Relaxed surfaces of BeB3GaO7 (C2/m)

Miller indices refer to the conventional cell with roughly a = 6.4 Å, b = 10.9 Å, c = 5.2 Å, beta = 91.0°. A slab's termination, or an adsorbate's site, needn't be the most stable one. Unless it was free, the lattice is the bulk crystal's, which may come from another functional.

A (131) slab (24 B, 8 Be, 8 Ga and 56 O atoms), relaxed in r2SCAN:
96
Lattice="8.2066 0 0 0.7338 8.1911 0 0 0 24.4082" pbc="T T F"
O 4.702 8.14 6.731
O 6.858 7.106 6.948
O 4.47 3.371 7.138
B 6.016 8.155 7.136
O 2.366 8.018 7.159
B 2.828 0.438 7.323
O 0.733 2.4 7.671
O 5.752 1.145 7.755
B 4.849 4.421 7.799
O 1.341 5.972 7.897
Be 2.398 4.923 8.009
O 3.958 5.473 8.042
O 2.974 1.555 8.157
Be 4.49 2.192 8.169
B 1.819 7.25 8.22
Ga 7.532 1.456 8.256
Ga 7.068 6.094 8.414
O 6.121 4.43 8.481
B 1.772 2.413 8.619
O 2.31 3.722 8.969
O 8.906 8.003 8.971
B 4.157 6.316 9.26
O 5.446 6.917 9.25
O 3.005 7.223 9.341
O 7.258 2.672 9.726
O 4.891 2.771 9.755
B 6.109 3.565 9.812
O 1.297 1.814 9.98
O 7.931 6.137 10.026
B 8.42 7.459 10.287
O 4.044 5.376 10.464
Be 5.787 7.72 10.57
O 6.57 0.169 10.707
O 4.01 0.728 10.655
B 8.403 2.563 10.661
Ga 2.14 0.323 10.805
Ga 2.487 4.268 10.842
O 6.231 4.47 10.947
B 4.468 2.028 10.997
O 0.646 3.871 11.026
Be 7.765 5.042 11.171
O 1.275 7.389 11.29
B 5.129 5.357 11.474
O 3.343 2.788 11.663
O 7.984 1.776 11.847
O 5.627 6.668 11.78
B 6.717 1.026 11.889
O 5.586 1.982 11.975
O 2.35 5.564 12.433
B 1.22 6.52 12.519
O 2.309 0.878 12.628
O 8.159 5.77 12.561
O 4.593 4.758 12.745
B 2.807 2.189 12.934
O 6.661 0.157 13.118
Be 8.378 2.504 13.237
O 7.291 3.675 13.382
B 3.468 5.518 13.411
O 1.705 3.076 13.461
Ga 5.45 3.278 13.566
Ga 5.796 7.223 13.603
B 7.74 4.983 13.747
O 1.366 7.377 13.701
O 3.926 6.818 13.753
Be 2.883 8.017 13.838
O 3.892 2.17 13.944
B 7.723 0.087 14.121
O 8.212 1.409 14.382
O 6.64 5.732 14.429
B 1.828 3.981 14.596
O 3.045 4.774 14.653
O 0.678 4.874 14.682
O 4.931 0.323 15.067
B 3.779 1.23 15.148
O 2.491 0.629 15.158
O 5.627 3.824 15.439
O 7.97 7.734 15.437
B 6.165 5.133 15.789
O 1.816 3.116 15.927
Ga 0.868 1.452 15.994
B 6.118 0.296 16.188
Be 3.447 5.354 16.239
Ga 8.611 6.09 16.152
O 4.962 5.991 16.252
O 3.978 2.073 16.367
Be 5.538 2.623 16.399
O 6.595 1.574 16.511
B 3.087 3.125 16.609
O 7.203 5.146 16.737
O 2.185 6.401 16.653
B 5.108 7.108 17.086
O 6.305 7.719 17.249
O 3.466 4.175 17.27
B 2.654 7.582 17.272
O 1.078 0.44 17.46
O 3.968 7.597 17.677

A (110) slab (12 B, 4 Be, 4 Ga and 28 O atoms), relaxed in r2SCAN:
48
Lattice="5.1951 0 0 -0.0414 6.3189 0 0 0 24.4158" pbc="T T F"
O 1.425 3.012 6.995
B 1.257 1.695 7.308
O 0.014 1.148 7.493
O 2.44 1.029 7.62
O 3.696 5.305 7.811
O 1.292 5.191 8
Ga 3.826 2.383 8.159
B 1.261 3.755 8.226
Be 5.039 5.924 8.236
B 2.557 5.893 8.25
O 0.039 3.341 8.94
O 2.41 3.286 9.116
O 2.606 6.265 9.78
O 5.012 6.212 9.858
B 3.802 5.83 10.537
B 2.556 3.542 10.584
Be 5.151 3.543 10.555
O 3.757 4.354 10.804
Ga 1.232 0.769 10.871
O 1.347 4.188 11.1
O 2.684 2.177 11.169
O 5.082 2.102 11.25
O 3.83 0.184 11.893
B 3.868 1.68 11.89
B 1.286 4.639 12.526
O 1.324 6.135 12.523
O 2.47 4.142 13.246
O 0.072 4.217 13.166
O 3.807 2.131 13.316
Ga 3.921 5.55 13.545
O 1.397 1.965 13.611
B 2.598 2.777 13.831
B 1.352 0.489 13.879
Be 0.003 2.776 13.861
O 0.141 0.107 14.558
O 2.547 0.054 14.636
O 2.743 3.033 15.3
O 5.115 2.978 15.476
Be 0.115 0.395 16.18
B 2.596 0.426 16.165
B 3.892 2.564 16.19
Ga 1.328 3.935 16.257
O 3.862 1.128 16.416
O 1.457 1.014 16.604
O 2.714 5.29 16.796
O 5.14 5.171 16.923
B 3.897 4.624 17.108
O 3.729 3.307 17.421

A (13-1) slab (24 B, 8 Be, 8 Ga and 56 O atoms), relaxed in r2SCAN:
96
Lattice="8.1541 0 0 -0.7913 8.2902 0 0 0 24.2587" pbc="T T F"
O 2.399 1.437 6.435
O 0.25 0.484 6.912
O 5.035 1.274 7.039
B 1.205 1.468 6.981
Be 3.687 1.932 7.043
O 1.939 4.719 7.245
O 5.654 3.856 7.618
B 1.592 5.904 7.728
O 0.844 2.651 7.79
O 2.583 6.895 7.869
O 4.914 7.408 7.952
O 3.377 3.105 8.143
B 3.963 6.498 8.11
B 5.339 0.576 8.152
Ga 7.092 2.898 8.201
B 2.007 3.646 8.194
O 0.336 6.085 8.282
Ga -0.56 7.736 8.367
B 4.604 3.907 8.529
O 6.609 1.184 8.866
O 4.126 5.338 8.852
O 4.271 0.609 9.228
Be 2.29 7.901 9.206
O 1.67 0.293 9.289
O 1.687 4.152 9.591
O 7.322 4.04 9.69
Be 0.336 5.072 9.703
O 5.056 3.394 9.933
O 6.64 7.59 10.008
B 7.013 0.71 10.209
O 2.341 6.821 10.431
B 1.426 0.995 10.509
O 0.055 1.524 10.581
B 6.21 4.1 10.578
Ga 4.39 1.781 10.695
O 2.407 2.103 10.665
B 2.021 3.496 10.893
O 5.849 5.508 10.867
Ga 3.913 5.843 10.897
O 0.103 6.108 10.953
B 6.87 6.596 11.092
O 5.971 0.778 11.165
B 1.284 6.934 11.414
O 3.208 4.215 11.536
O 1.658 0.036 11.664
Be -0.231 2.509 11.824
O 0.936 3.605 11.837
O 6.527 3.396 11.863
O 4.048 6.987 12.421
O 6.612 7.196 12.395
Be 5.215 8.083 12.434
O 4.118 2.267 12.595
O 1.776 6.378 12.723
B 3.701 3.658 12.845
O 7.959 1.524 13.093
B 6.268 3.996 13.167
O 4.881 4.484 13.306
Ga 1.071 4.749 13.361
O 7.29 5.084 13.392
B 2.964 7.097 13.366
O 3.369 0.199 13.594
Ga 1.386 0.521 13.564
O 5.721 0.778 13.678
B 4.35 1.307 13.75
B 6.929 6.493 13.681
O 2.644 3.771 13.828
B 6.917 1.592 14.05
O 6.498 3.002 14.25
O -0.072 7.199 14.326
Be 4.649 5.52 14.556
O 5.817 6.552 14.568
O 3.298 6.44 14.668
O 1.505 1.693 15.031
O 4.106 2.009 14.97
Be 2.694 2.691 15.053
O 7.32 1.118 15.393
O 0.858 5.254 15.406
B 0.381 6.686 15.73
Ga 5.544 2.857 15.892
O 4.649 4.508 15.976
B 0.437 1.726 16.107
B 1.021 4.094 16.149
B 2.977 6.946 16.065
O 1.607 7.487 16.115
Ga 6.047 7.694 16.058
O 0.07 3.184 16.307
O 2.402 3.698 16.39
B 3.393 4.688 16.53
O 4.14 7.942 16.469
O 7.484 6.736 16.641
O 3.046 5.873 17.014
Be 2.089 0.371 17.216
O 0.74 1.028 17.22
B 4.571 0.834 17.278
O 5.526 1.818 17.347
O 3.377 0.865 17.824
